Relaxed structures from a DFT study of Au on Pt's site in free-standing monolayer 1T-PtSe2

They can include metastable forms and reference structures, such as a clean host or a free molecule. Learned potentials proposed many of the starting structures, and made any amorphous part.

A slab (AuPt24Se50, charge +2, net moment 1 μB), relaxed in r2SCAN+rVV10:
75
Lattice="18.4222 0 0 -9.2111 15.9541 0 0 0 19" pbc="T T F"
Se 1.873 1.082 8.153
Se 5.526 1.061 8.166
Se 9.21 1.063 8.171
Se 12.892 1.067 8.181
Se 16.541 1.087 8.164
Se -0.008 4.264 8.174
Se 3.675 4.255 8.17
Se 7.363 4.258 8.159
Se 11.048 4.258 8.166
Se 14.734 4.255 8.181
Se -1.844 7.447 8.178
Se 1.833 7.45 8.176
Se 12.897 7.447 8.169
Se 5.514 7.452 8.167
Se 9.206 7.451 8.158
Se -3.676 10.634 8.169
Se -0.001 10.637 8.178
Se 3.675 10.642 8.175
Se 7.364 10.644 8.168
Se 11.055 10.64 8.165
Se -5.512 13.819 8.159
Se -1.836 13.823 8.17
Se 1.839 13.828 8.178
Se 5.513 13.829 8.172
Se 9.211 13.792 8.152
Au 0 0 9.499
Pt 11.049 0.002 9.506
Pt 14.723 0.004 9.509
Pt 1.847 3.197 9.501
Pt 5.531 3.191 9.491
Pt 9.207 3.193 9.495
Pt 12.883 3.198 9.505
Pt 16.569 3.201 9.511
Pt -0.001 6.384 9.51
Pt 3.685 6.381 9.501
Pt 7.368 6.383 9.49
Pt 11.049 6.385 9.494
Pt 14.734 6.384 9.506
Pt -5.522 9.57 9.494
Pt -1.838 9.569 9.506
Pt 1.844 9.571 9.509
Pt 5.526 9.572 9.499
Pt 9.213 9.57 9.49
Pt -7.358 12.753 9.491
Pt -3.672 12.756 9.496
Pt 0.004 12.761 9.506
Pt 3.681 12.763 9.509
Pt 7.365 12.757 9.498
Pt -5.512 15.951 9.492
Pt -1.838 15.952 9.495
Se 3.698 2.127 10.828
Se 7.371 2.126 10.823
Se 11.047 2.132 10.831
Se 14.722 2.135 10.843
Se 0.001 2.162 10.848
Se -1.844 5.316 10.836
Se 1.847 5.309 10.831
Se 5.537 5.312 10.824
Se 9.212 5.318 10.822
Se 12.888 5.321 10.831
Se -3.685 8.507 10.83
Se 0.006 8.503 10.841
Se 3.697 8.502 10.832
Se 7.379 8.504 10.823
Se 11.055 8.507 10.822
Se -5.523 11.698 10.819
Se -1.837 11.695 10.834
Se 1.849 11.696 10.84
Se 5.536 11.699 10.829
Se 9.217 11.689 10.828
Se -7.331 14.869 10.837
Se -3.682 14.887 10.82
Se 0.001 14.891 10.831
Se 3.685 14.892 10.835
Se 7.338 14.873 10.846

A slab (AuPt24Se50, charge +1), relaxed in r2SCAN+rVV10:
75
Lattice="18.4222 0 0 -9.2111 15.9541 0 0 0 19" pbc="T T F"
Se 1.875 1.083 8.157
Se 5.525 1.06 8.173
Se 9.212 1.057 8.171
Se 12.898 1.06 8.173
Se 16.548 1.083 8.157
Se 0 4.267 8.17
Se 3.681 4.255 8.173
Se 7.368 4.254 8.161
Se 11.056 4.254 8.161
Se 14.742 4.254 8.173
Se 5.521 7.449 8.171
Se 9.212 7.448 8.161
Se 12.902 7.449 8.171
Se -1.838 7.451 8.181
Se 1.839 7.451 8.181
Se -3.677 10.637 8.18
Se 0.001 10.637 8.189
Se 3.678 10.637 8.181
Se 7.368 10.64 8.173
Se 11.056 10.641 8.173
Se -5.516 13.821 8.17
Se -1.838 13.822 8.181
Se 1.84 13.822 8.181
Se 5.517 13.821 8.17
Se 9.212 13.79 8.157
Au 0.001 0 9.5
Pt 3.696 0 9.5
Pt 7.371 0 9.499
Pt 11.052 0 9.5
Pt 14.727 0 9.499
Pt -1.847 3.201 9.5
Pt 1.848 3.2 9.499
Pt 5.532 3.194 9.492
Pt 9.212 3.192 9.487
Pt 12.892 3.194 9.492
Pt -3.685 6.383 9.499
Pt 0.001 6.387 9.506
Pt 3.686 6.383 9.499
Pt 7.37 6.382 9.486
Pt 11.053 6.382 9.487
Pt -5.525 9.571 9.498
Pt -1.841 9.573 9.511
Pt 1.842 9.573 9.511
Pt 5.526 9.571 9.499
Pt 9.212 9.568 9.492
Pt -7.363 12.754 9.5
Pt -3.679 12.761 9.506
Pt 0 12.763 9.511
Pt 3.68 12.761 9.506
Pt 7.364 12.754 9.5
Se 3.696 2.134 10.829
Se 7.372 2.133 10.817
Se 11.051 2.133 10.817
Se 14.728 2.133 10.829
Se 0 2.166 10.843
Se -1.844 5.315 10.826
Se 1.845 5.315 10.825
Se 5.534 5.318 10.817
Se 9.212 5.318 10.809
Se 12.89 5.318 10.817
Se -3.69 8.506 10.826
Se 0.001 8.507 10.837
Se 3.691 8.506 10.826
Se 7.373 8.504 10.817
Se 11.05 8.504 10.817
Se -5.529 11.699 10.825
Se -1.844 11.701 10.837
Se 1.845 11.701 10.837
Se 5.531 11.699 10.825
Se 9.212 11.687 10.83
Se -7.336 14.873 10.843
Se -3.685 14.894 10.825
Se 0 14.898 10.827
Se 3.687 14.894 10.826
Se 7.336 14.873 10.843

A slab (AuPt24Se50, charge +1, net moment 2 μB), relaxed in r2SCAN+rVV10:
75
Lattice="18.4222 0 0 -9.2111 15.9541 0 0 0 19" pbc="T T F"
Se 16.308 1.222 7.95
Se 12.862 1.068 8.127
Se 0.013 4.26 8.141
Se 11.037 4.265 8.147
Se 14.718 4.282 8.127
Se 5.528 13.813 8.139
Se 1.881 1.043 8.195
Se 5.506 1.056 8.2
Se 9.203 1.058 8.17
Se 3.683 4.247 8.183
Se 7.357 4.251 8.174
Se 1.844 7.449 8.173
Se 5.523 7.447 8.176
Se -1.841 7.456 8.172
Se 9.208 7.457 8.173
Se 12.897 7.456 8.17
Se -3.683 10.647 8.2
Se -0.003 10.637 8.187
Se 3.682 10.632 8.172
Se 7.374 10.641 8.182
Se 11.05 10.658 8.199
Se -5.516 13.821 8.225
Se -1.85 13.82 8.2
Se 1.834 13.821 8.171
Se 9.248 13.802 8.194
Pt 14.726 0.017 9.43
Pt 16.56 3.193 9.431
Au 0 -0.001 9.491
Pt 7.37 0.002 9.512
Pt 1.843 3.191 9.498
Pt 5.525 3.192 9.513
Pt 9.209 3.192 9.487
Pt 12.886 3.197 9.454
Pt -3.683 6.385 9.489
Pt 0.002 6.38 9.487
Pt 3.684 6.381 9.5
Pt 7.368 6.383 9.496
Pt 11.052 6.384 9.487
Pt -1.84 9.571 9.514
Pt 1.844 9.571 9.503
Pt 5.527 9.573 9.499
Pt 9.209 9.574 9.512
Pt 12.894 9.571 9.513
Pt -3.676 12.759 9.548
Pt 0.002 12.762 9.514
Pt 3.687 12.763 9.486
Pt 7.369 12.763 9.497
Pt 1.841 15.952 9.488
Pt -7.35 12.762 9.568
Pt -5.515 15.938 9.569
Se -0.035 2.145 10.797
Se 7.377 2.134 10.829
Se 11.061 2.134 10.801
Se 14.728 2.133 10.776
Se -1.837 5.296 10.801
Se 1.837 5.311 10.816
Se 5.53 5.322 10.827
Se 9.214 5.317 10.813
Se 12.894 5.309 10.801
Se -3.685 8.5 10.832
Se 0.004 8.497 10.827
Se 3.688 8.507 10.823
Se 7.368 8.505 10.826
Se 11.051 8.5 10.829
Se 1.855 11.703 10.826
Se 5.529 11.708 10.815
Se 0.008 14.896 10.831
Se 3.706 14.898 10.8
Se 7.336 14.911 10.796
Se 3.682 2.142 10.858
Se -5.508 11.675 10.875
Se -1.825 11.69 10.854
Se 9.197 11.695 10.856
Se -3.651 14.887 10.875
Se -7.098 14.733 11.05

A slab (AuPt24Se50, net moment 1 μB), relaxed in r2SCAN+rVV10:
75
Lattice="18.4222 0 0 -9.2111 15.9541 0 0 0 19" pbc="T T F"
Se 16.405 1.164 8.039
Se 1.89 1.049 8.189
Se 5.528 1.064 8.182
Se 9.208 1.067 8.17
Se 12.873 1.067 8.157
Se 3.685 4.248 8.181
Se 0.002 4.258 8.16
Se 7.362 4.256 8.178
Se 11.039 4.262 8.164
Se 14.723 4.273 8.156
Se -1.844 7.449 8.175
Se 1.845 7.446 8.172
Se 5.525 7.447 8.179
Se 12.891 7.446 8.17
Se 9.206 7.451 8.178
Se -3.679 10.636 8.19
Se 0.003 10.635 8.18
Se 3.686 10.635 8.173
Se 7.375 10.639 8.183
Se 11.054 10.635 8.183
Se -5.511 13.818 8.206
Se -1.839 13.823 8.19
Se 1.839 13.827 8.176
Se 5.525 13.823 8.162
Se 9.247 13.793 8.191
Au 0.001 -0.001 9.498
Pt 11.047 0.002 9.497
Pt 14.716 0.012 9.469
Pt 1.843 3.192 9.499
Pt 5.527 3.19 9.508
Pt 9.206 3.193 9.497
Pt 12.883 3.198 9.48
Pt 16.559 3.205 9.468
Pt 0 6.382 9.493
Pt 3.684 6.38 9.501
Pt 7.366 6.383 9.503
Pt 11.049 6.384 9.497
Pt 14.733 6.387 9.496
Pt -5.521 9.567 9.508
Pt -1.837 9.57 9.507
Pt 1.845 9.571 9.501
Pt 5.528 9.574 9.502
Pt 9.212 9.572 9.509
Pt -7.347 12.749 9.533
Pt -3.672 12.756 9.524
Pt 0.005 12.761 9.508
Pt 3.685 12.764 9.495
Pt 7.369 12.762 9.501
Pt -5.504 15.943 9.532
Pt -1.835 15.952 9.508
Se 3.686 2.131 10.839
Se 7.372 2.127 10.828
Se 11.05 2.131 10.815
Se 14.724 2.136 10.796
Se -0.034 2.158 10.807
Se -1.841 5.319 10.819
Se 1.837 5.314 10.818
Se 5.526 5.319 10.83
Se 9.208 5.319 10.825
Se 12.891 5.319 10.815
Se -3.679 8.508 10.834
Se 0.006 8.503 10.825
Se 3.687 8.507 10.824
Se 7.367 8.509 10.831
Se 11.056 8.506 10.829
Se -5.512 11.682 10.847
Se -1.828 11.692 10.84
Se 1.85 11.698 10.826
Se 5.528 11.706 10.82
Se 9.209 11.697 10.841
Se -3.663 14.887 10.847
Se 0.003 14.887 10.835
Se 3.685 14.89 10.82
Se 7.325 14.905 10.809
Se -7.195 14.791 10.961

A slab (AuPt24Se50, net moment 1 μB), relaxed in r2SCAN+rVV10:
75
Lattice="18.4222 0 0 -9.2111 15.9541 0 0 0 19" pbc="T T F"
Se 16.403 1.168 8.037
Se 1.889 1.049 8.19
Se 5.527 1.064 8.182
Se 9.208 1.068 8.168
Se 12.872 1.068 8.155
Se 3.684 4.248 8.18
Se 0.003 4.258 8.159
Se 7.361 4.257 8.176
Se 11.039 4.263 8.162
Se 14.723 4.273 8.155
Se -1.844 7.449 8.174
Se 1.845 7.446 8.171
Se 5.525 7.447 8.178
Se 12.891 7.446 8.168
Se 9.206 7.451 8.176
Se -3.679 10.636 8.188
Se 0.003 10.635 8.178
Se 3.686 10.635 8.172
Se 7.375 10.64 8.181
Se 11.053 10.636 8.182
Se -5.511 13.818 8.205
Se -1.839 13.823 8.188
Se 1.839 13.827 8.174
Se 5.525 13.823 8.16
Se 9.247 13.794 8.191
Au 0.001 0 9.499
Pt 11.047 0.002 9.495
Pt 14.715 0.013 9.467
Pt 1.843 3.192 9.499
Pt 5.527 3.191 9.507
Pt 9.206 3.194 9.495
Pt 12.883 3.199 9.478
Pt 16.558 3.205 9.467
Pt -3.689 6.387 9.495
Pt 0 6.382 9.492
Pt 3.684 6.38 9.5
Pt 7.366 6.384 9.501
Pt 11.049 6.385 9.495
Pt -5.521 9.567 9.506
Pt -1.837 9.57 9.506
Pt 1.846 9.571 9.5
Pt 5.528 9.575 9.5
Pt 9.212 9.573 9.508
Pt -7.347 12.75 9.533
Pt -3.671 12.756 9.523
Pt 0.005 12.761 9.506
Pt 3.685 12.764 9.493
Pt 7.369 12.763 9.5
Pt -5.504 15.942 9.532
Pt -1.835 15.952 9.506
Se 3.686 2.132 10.839
Se 7.372 2.128 10.827
Se 11.05 2.132 10.813
Se 14.723 2.136 10.794
Se -0.036 2.16 10.807
Se -1.841 5.319 10.819
Se 1.837 5.314 10.818
Se 5.526 5.32 10.828
Se 9.208 5.32 10.823
Se 12.891 5.319 10.813
Se -3.679 8.509 10.833
Se 0.006 8.503 10.824
Se 3.687 8.507 10.823
Se 7.367 8.509 10.829
Se 11.056 8.506 10.827
Se -5.511 11.682 10.846
Se -1.828 11.692 10.839
Se 1.851 11.698 10.825
Se 5.528 11.707 10.819
Se 9.209 11.697 10.84
Se -3.661 14.887 10.846
Se 0.003 14.887 10.833
Se 3.685 14.89 10.819
Se 7.323 14.906 10.807
Se -7.192 14.789 10.963

A slab (AuPt24Se50, charge +1), relaxed in HSE06:
75
Lattice="18.4601 0 0 -9.23 15.9869 0 0 0 19" pbc="T T F"
Se 1.876 1.083 8.179
Se 5.536 1.061 8.196
Se 9.23 1.058 8.195
Se 12.924 1.061 8.196
Se 16.584 1.084 8.179
Se 0 4.276 8.194
Se 3.687 4.263 8.196
Se 7.382 4.262 8.183
Se 11.078 4.262 8.183
Se 14.773 4.263 8.196
Se -1.842 7.467 8.206
Se 1.842 7.467 8.206
Se 5.531 7.465 8.195
Se 9.23 7.463 8.183
Se 12.929 7.465 8.195
Se -3.685 10.659 8.206
Se 0 10.658 8.216
Se 3.685 10.659 8.207
Se 7.381 10.662 8.196
Se 11.079 10.662 8.196
Se -5.527 13.849 8.194
Se -1.843 13.849 8.207
Se 1.843 13.849 8.207
Se 5.527 13.849 8.194
Se 9.23 13.82 8.179
Au 0 0 9.499
Pt 3.703 0 9.5
Pt 7.386 0 9.501
Pt 11.074 0 9.501
Pt 14.757 0 9.5
Pt -1.852 3.207 9.5
Pt 1.852 3.207 9.5
Pt 5.543 3.2 9.492
Pt 9.23 3.198 9.487
Pt 12.918 3.2 9.492
Pt -3.693 6.396 9.5
Pt 0 6.4 9.509
Pt 3.693 6.396 9.501
Pt 7.384 6.394 9.487
Pt 11.076 6.394 9.487
Pt -5.537 9.591 9.501
Pt -1.846 9.593 9.515
Pt 1.846 9.593 9.515
Pt 5.537 9.591 9.501
Pt 9.23 9.587 9.492
Pt -7.378 12.78 9.5
Pt -3.688 12.787 9.509
Pt 0 12.789 9.515
Pt 3.688 12.787 9.51
Pt 7.379 12.78 9.501
Se 3.703 2.138 10.807
Se 7.387 2.138 10.795
Se 11.073 2.138 10.795
Se 14.758 2.138 10.807
Se 0 2.166 10.821
Se -1.849 5.325 10.805
Se 1.849 5.325 10.805
Se 5.545 5.328 10.795
Se 9.23 5.329 10.786
Se 12.915 5.328 10.795
Se -3.699 8.522 10.806
Se 0 8.524 10.819
Se 3.699 8.522 10.807
Se 7.388 8.52 10.795
Se 11.072 8.52 10.795
Se -5.543 11.723 10.805
Se -1.848 11.725 10.819
Se 1.848 11.725 10.819
Se 5.543 11.724 10.806
Se 9.23 11.711 10.808
Se -7.354 14.904 10.821
Se -3.694 14.926 10.806
Se 0 14.929 10.807
Se 3.695 14.926 10.805
Se 7.354 14.904 10.821

A slab (AuPt24Se50, net moment 1 μB), relaxed in HSE06:
75
Lattice="18.4601 0 0 -9.23 15.9869 0 0 0 19" pbc="T T F"
Se 16.427 1.174 8.049
Se 1.894 1.048 8.219
Se 5.54 1.067 8.205
Se 9.226 1.069 8.19
Se 12.895 1.071 8.172
Se 0.003 4.267 8.18
Se 3.692 4.256 8.204
Se 7.375 4.266 8.198
Se 11.059 4.273 8.181
Se 14.75 4.285 8.172
Se -1.847 7.464 8.194
Se 1.849 7.46 8.192
Se 5.536 7.462 8.2
Se 9.224 7.467 8.198
Se 12.917 7.462 8.19
Se -3.686 10.658 8.212
Se 0.003 10.656 8.2
Se 3.694 10.656 8.192
Se 7.39 10.661 8.204
Se 11.076 10.656 8.205
Se -5.52 13.845 8.234
Se 9.269 13.823 8.219
Se -1.843 13.85 8.212
Se 1.842 13.855 8.194
Se 5.536 13.851 8.18
Au 0 0 9.5
Pt 11.069 0.002 9.493
Pt 14.741 0.014 9.462
Pt 1.846 3.197 9.5
Pt 5.538 3.197 9.509
Pt 9.224 3.201 9.494
Pt 12.907 3.206 9.473
Pt 16.589 3.214 9.462
Pt 0 6.394 9.491
Pt 3.691 6.393 9.5
Pt 7.381 6.397 9.501
Pt 11.07 6.398 9.494
Pt 14.763 6.4 9.493
Pt -5.532 9.587 9.507
Pt -1.84 9.589 9.506
Pt 1.85 9.59 9.498
Pt 5.539 9.594 9.5
Pt 9.23 9.592 9.509
Pt -7.358 12.773 9.538
Pt -3.677 12.781 9.527
Pt 0.006 12.786 9.506
Pt 3.693 12.79 9.491
Pt 7.384 12.789 9.5
Pt -5.51 15.973 9.538
Pt -1.839 15.985 9.507
Se 3.694 2.136 10.82
Se 7.388 2.132 10.805
Se 11.073 2.136 10.788
Se 14.751 2.142 10.766
Se -0.039 2.164 10.781
Se -1.846 5.331 10.795
Se 1.84 5.325 10.796
Se 5.537 5.331 10.807
Se 9.227 5.331 10.8
Se 12.917 5.329 10.788
Se -3.686 8.524 10.81
Se 0.007 8.52 10.802
Se 3.695 8.525 10.8
Se 7.381 8.526 10.807
Se 11.078 8.523 10.805
Se -5.52 11.702 10.828
Se -1.828 11.714 10.819
Se 1.855 11.721 10.802
Se 5.538 11.731 10.796
Se 9.227 11.72 10.82
Se -3.664 14.916 10.828
Se 0.005 14.917 10.81
Se 3.69 14.92 10.795
Se 7.337 14.939 10.781
Se -7.197 14.813 10.951

A slab (AuPt24Se50, charge -1), relaxed in r2SCAN+rVV10:
75
Lattice="18.4222 0 0 -9.2111 15.9541 0 0 0 19" pbc="T T F"
Se 16.21 1.277 7.879
Se 12.855 1.071 8.128
Se 0.006 4.249 8.143
Se 14.712 4.287 8.127
Se 5.534 13.826 8.144
Se 1.896 1.013 8.231
Se 5.526 1.067 8.191
Se 9.21 1.08 8.156
Se 3.686 4.24 8.189
Se 7.353 4.26 8.187
Se 11.021 4.274 8.151
Se -1.85 7.449 8.165
Se 1.85 7.441 8.158
Se 5.527 7.446 8.181
Se 12.881 7.439 8.156
Se 9.199 7.458 8.187
Se -3.681 10.639 8.204
Se 0.005 10.634 8.167
Se 3.693 10.633 8.158
Se 7.383 10.643 8.19
Se 11.05 10.636 8.192
Se -1.842 13.823 8.203
Se 1.836 13.832 8.165
Se 9.281 13.806 8.232
Se -5.505 13.815 8.251
Pt 14.701 0.025 9.425
Pt 12.875 3.203 9.447
Pt 16.541 3.21 9.424
Au -0.001 0.001 9.494
Pt 11.04 0.005 9.485
Pt 1.836 3.179 9.498
Pt 5.522 3.187 9.523
Pt 9.201 3.197 9.495
Pt 0 6.375 9.474
Pt 3.681 6.376 9.498
Pt 7.362 6.386 9.511
Pt 11.044 6.388 9.495
Pt 14.728 6.391 9.485
Pt -5.516 9.564 9.514
Pt -1.832 9.567 9.503
Pt 1.849 9.569 9.485
Pt 5.53 9.579 9.498
Pt 9.212 9.579 9.524
Pt 0.011 12.758 9.503
Pt 3.69 12.768 9.474
Pt 7.376 12.775 9.499
Pt -1.829 15.95 9.513
Pt -7.329 12.744 9.575
Pt -3.664 12.752 9.552
Pt -5.49 15.93 9.575
Se 14.716 2.14 10.749
Se -0.068 2.145 10.764
Se 7.376 2.123 10.833
Se 11.053 2.132 10.795
Se -1.838 5.319 10.807
Se 1.829 5.312 10.807
Se 5.519 5.323 10.838
Se 9.206 5.322 10.83
Se 12.892 5.317 10.795
Se -3.669 8.515 10.842
Se 0.013 8.497 10.81
Se 3.685 8.509 10.815
Se 7.361 8.514 10.839
Se 11.061 8.506 10.833
Se -1.809 11.681 10.848
Se 1.859 11.695 10.81
Se 5.525 11.715 10.807
Se 0.002 14.875 10.842
Se 3.686 14.887 10.807
Se 7.319 14.942 10.765
Se 3.677 2.13 10.854
Se -5.5 11.669 10.872
Se 9.205 11.705 10.855
Se -3.644 14.884 10.872
Se -6.998 14.677 11.121

A slab (AuPt24Se50, charge -1, net moment 2 μB), relaxed in r2SCAN+rVV10:
75
Lattice="18.4222 0 0 -9.2111 15.9541 0 0 0 19" pbc="T T F"
Se 1.953 1.126 8.128
Se 16.473 1.125 8.127
Se 9.212 13.7 8.128
Se 5.534 1.07 8.172
Se 9.211 1.074 8.168
Se 12.886 1.071 8.172
Se 0.001 4.259 8.179
Se 3.695 4.258 8.171
Se 7.372 4.256 8.178
Se 11.051 4.256 8.179
Se 14.727 4.259 8.172
Se -1.846 7.446 8.178
Se 1.847 7.446 8.178
Se 5.536 7.44 8.167
Se 9.212 7.442 8.178
Se 12.887 7.44 8.168
Se -3.686 10.632 8.178
Se 0 10.636 8.171
Se 3.686 10.632 8.178
Se 7.371 10.625 8.172
Se 11.051 10.626 8.172
Se -5.524 13.825 8.181
Se -1.839 13.83 8.178
Se 1.84 13.83 8.178
Se 5.523 13.824 8.18
Au 0 0 9.498
Pt 3.702 0 9.501
Pt 7.377 0 9.501
Pt 11.046 0 9.502
Pt 14.721 0 9.5
Pt -1.85 3.206 9.5
Pt 1.851 3.206 9.5
Pt 5.53 3.193 9.501
Pt 9.211 3.192 9.503
Pt 12.893 3.192 9.502
Pt -3.688 6.389 9.502
Pt 0.001 6.385 9.501
Pt 3.689 6.389 9.501
Pt 7.37 6.381 9.502
Pt 11.052 6.381 9.503
Pt -5.523 9.566 9.502
Pt -1.841 9.573 9.5
Pt 1.842 9.573 9.501
Pt 5.523 9.565 9.501
Pt 9.211 9.569 9.501
Pt -7.36 12.748 9.502
Pt 7.36 12.748 9.501
Pt -3.681 12.762 9.501
Pt 0 12.762 9.5
Pt 3.682 12.761 9.501
Se 3.688 2.13 10.822
Se 7.371 2.124 10.825
Se 11.051 2.124 10.826
Se 14.736 2.129 10.821
Se -1.84 5.328 10.83
Se 1.841 5.328 10.83
Se 5.525 5.322 10.824
Se 9.211 5.318 10.832
Se 12.897 5.322 10.826
Se -3.675 8.514 10.836
Se 0 8.512 10.825
Se 3.676 8.514 10.836
Se 7.365 8.508 10.825
Se 11.058 8.508 10.825
Se -5.516 11.695 10.831
Se -1.839 11.698 10.825
Se 1.84 11.698 10.825
Se 5.517 11.696 10.831
Se 9.211 11.695 10.822
Se -3.676 14.884 10.831
Se 0 14.88 10.836
Se 3.678 14.884 10.831
Se 0 2.252 10.871
Se -7.263 14.83 10.873
Se 7.261 14.827 10.872

A slab (AuPt24Se50, charge -1), relaxed in HSE06:
75
Lattice="18.4601 0 0 -9.23 15.9869 0 0 0 19" pbc="T T F"
Se 16.209 1.3 7.881
Se 5.542 1.074 8.21
Se 9.229 1.082 8.181
Se 12.874 1.074 8.151
Se 3.695 4.248 8.213
Se 0.005 4.259 8.164
Se 7.368 4.269 8.211
Se 11.041 4.284 8.175
Se 14.737 4.301 8.15
Se -1.854 7.463 8.186
Se 1.855 7.455 8.179
Se 5.539 7.46 8.205
Se 9.217 7.471 8.211
Se 12.907 7.453 8.181
Se -3.687 10.66 8.222
Se 0.006 10.654 8.187
Se 3.701 10.653 8.18
Se 7.398 10.663 8.213
Se 11.071 10.651 8.21
Se -1.845 13.85 8.222
Se 1.841 13.861 8.187
Se 5.544 13.852 8.165
Se 1.901 1.012 8.262
Se -5.516 13.842 8.277
Se 9.304 13.834 8.263
Pt 14.723 0.028 9.42
Pt 12.899 3.211 9.448
Pt 16.568 3.223 9.419
Au -0.001 0 9.499
Pt 11.063 0.004 9.488
Pt 1.839 3.185 9.499
Pt 5.533 3.194 9.524
Pt 9.219 3.203 9.498
Pt 0 6.389 9.474
Pt 3.689 6.389 9.499
Pt 7.377 6.399 9.514
Pt 11.066 6.401 9.498
Pt 14.758 6.404 9.488
Pt -5.528 9.583 9.511
Pt -1.835 9.586 9.501
Pt 1.853 9.588 9.485
Pt 5.541 9.597 9.5
Pt 9.23 9.598 9.525
Pt 0.011 12.784 9.501
Pt 3.697 12.792 9.474
Pt 7.391 12.801 9.5
Pt -1.833 15.982 9.511
Pt -7.337 12.764 9.58
Pt -3.669 12.776 9.55
Pt -5.493 15.959 9.579
Se 14.746 2.144 10.722
Se -0.074 2.153 10.736
Se 7.329 14.974 10.737
Se 3.686 2.134 10.834
Se 7.39 2.126 10.812
Se 11.076 2.136 10.777
Se -1.841 5.336 10.788
Se 1.832 5.324 10.786
Se 5.529 5.334 10.819
Se 9.224 5.332 10.811
Se 12.918 5.327 10.777
Se -3.677 8.534 10.818
Se 0.013 8.515 10.787
Se 3.692 8.527 10.794
Se 7.375 8.531 10.819
Se 11.084 8.524 10.812
Se -5.506 11.686 10.848
Se -1.81 11.703 10.824
Se 1.862 11.718 10.788
Se 5.535 11.738 10.786
Se 9.225 11.727 10.834
Se -3.644 14.913 10.848
Se 0.001 14.905 10.818
Se 3.688 14.913 10.789
Se -6.977 14.686 11.119

A slab (AuPt24Se50, charge -1, net moment 2 μB), relaxed in HSE06:
75
Lattice="18.4601 0 0 -9.23 15.9869 0 0 0 19" pbc="T T F"
Se 1.965 1.134 8.15
Se 16.495 1.135 8.149
Se 9.23 13.717 8.149
Se 5.553 1.076 8.193
Se 9.23 1.077 8.191
Se 12.907 1.076 8.193
Se 0 4.269 8.203
Se 3.708 4.271 8.192
Se 7.389 4.266 8.201
Se 11.071 4.266 8.202
Se 14.752 4.271 8.193
Se -1.851 7.461 8.196
Se 1.851 7.461 8.196
Se 5.548 7.455 8.191
Se 9.23 7.455 8.202
Se 12.913 7.455 8.191
Se 7.385 10.64 8.193
Se 11.075 10.64 8.193
Se -3.694 10.653 8.196
Se 0 10.658 8.189
Se 3.694 10.653 8.196
Se -5.533 13.852 8.203
Se -1.843 13.859 8.196
Se 1.843 13.86 8.196
Se 5.533 13.852 8.203
Au 0 0 9.499
Pt 3.716 0 9.501
Pt 7.392 0 9.501
Pt 11.068 0 9.501
Pt 14.744 0 9.5
Pt -1.858 3.218 9.5
Pt 1.858 3.218 9.5
Pt 5.542 3.2 9.502
Pt 9.23 3.198 9.505
Pt 12.918 3.2 9.503
Pt -3.696 6.402 9.501
Pt 0 6.4 9.499
Pt 3.696 6.402 9.501
Pt 7.385 6.394 9.505
Pt 11.075 6.394 9.506
Pt -5.534 9.585 9.501
Pt -1.845 9.593 9.497
Pt 1.845 9.593 9.497
Pt 5.534 9.585 9.501
Pt 9.23 9.587 9.503
Pt -7.372 12.768 9.501
Pt -3.687 12.787 9.499
Pt 0 12.789 9.497
Pt 3.688 12.787 9.5
Pt 7.372 12.769 9.5
Se 3.697 2.135 10.798
Se 7.387 2.127 10.805
Se 11.073 2.127 10.806
Se 14.763 2.134 10.798
Se -1.844 5.346 10.808
Se 1.845 5.346 10.808
Se 5.536 5.333 10.805
Se 9.23 5.329 10.813
Se 12.924 5.333 10.806
Se -3.682 8.532 10.811
Se 0 8.532 10.8
Se 3.683 8.532 10.811
Se 7.379 8.526 10.806
Se 11.081 8.526 10.806
Se -5.522 11.716 10.809
Se -1.841 11.721 10.801
Se 1.841 11.721 10.801
Se 5.523 11.716 10.809
Se 9.23 11.718 10.799
Se -3.677 14.911 10.809
Se 0 14.91 10.811
Se 3.678 14.911 10.809
Se 0 2.269 10.851
Se -7.266 14.853 10.851
Se 7.266 14.853 10.85

A slab (AuPt24Se50, charge -1), relaxed in HSE06:
75
Lattice="18.4601 0 0 -9.23 15.9869 0 0 0 19" pbc="T T F"
Se 9.23 13.392 7.885
Se 5.527 1.075 8.214
Se 9.23 1.066 8.206
Se 12.933 1.076 8.213
Se 7.381 4.247 8.212
Se 11.079 4.247 8.212
Se 3.701 4.263 8.21
Se 14.759 4.263 8.21
Se 9.23 7.42 8.177
Se -1.842 7.464 8.222
Se 1.842 7.464 8.222
Se 5.552 7.452 8.182
Se 12.908 7.452 8.182
Se 7.367 10.612 8.152
Se 11.092 10.613 8.152
Se -3.694 10.65 8.188
Se 0 10.665 8.188
Se 3.694 10.65 8.188
Se -5.539 13.862 8.166
Se -1.846 13.865 8.181
Se 1.846 13.865 8.181
Se 5.538 13.861 8.166
Se 1.828 1.14 8.262
Se 16.633 1.14 8.261
Se 0 4.288 8.276
Pt 7.385 12.737 9.422
Pt 11.075 12.737 9.422
Au 0 0 9.499
Pt 3.679 0 9.5
Pt 7.378 0 9.501
Pt 11.082 0 9.5
Pt 14.782 0 9.5
Pt 5.533 3.195 9.525
Pt 9.23 3.189 9.515
Pt 12.927 3.195 9.525
Pt -3.695 6.408 9.512
Pt 0 6.421 9.55
Pt 3.695 6.408 9.512
Pt 7.384 6.383 9.499
Pt 11.076 6.383 9.499
Pt -1.846 9.604 9.502
Pt 1.846 9.604 9.502
Pt 5.535 9.579 9.489
Pt 9.23 9.566 9.451
Pt 12.925 9.579 9.489
Pt -3.697 12.792 9.476
Pt 0 12.798 9.486
Pt 3.697 12.792 9.475
Pt -1.844 3.249 9.578
Pt 1.845 3.25 9.579
Se 9.23 11.699 10.724
Se -7.403 14.848 10.738
Se 7.403 14.847 10.737
Se 3.691 2.125 10.835
Se 7.384 2.121 10.82
Se 11.076 2.121 10.82
Se 14.769 2.125 10.834
Se 5.536 5.337 10.813
Se 9.23 5.322 10.812
Se 12.924 5.337 10.813
Se -1.862 5.374 10.848
Se 1.863 5.374 10.848
Se -3.678 8.535 10.819
Se 3.678 8.535 10.819
Se 7.388 8.523 10.778
Se 11.072 8.523 10.779
Se 0 8.566 10.824
Se -5.529 11.724 10.79
Se -1.849 11.74 10.789
Se 1.849 11.74 10.789
Se 5.529 11.724 10.79
Se -3.703 14.911 10.787
Se 0 14.92 10.795
Se 3.704 14.911 10.787
Se 0 2.595 11.115
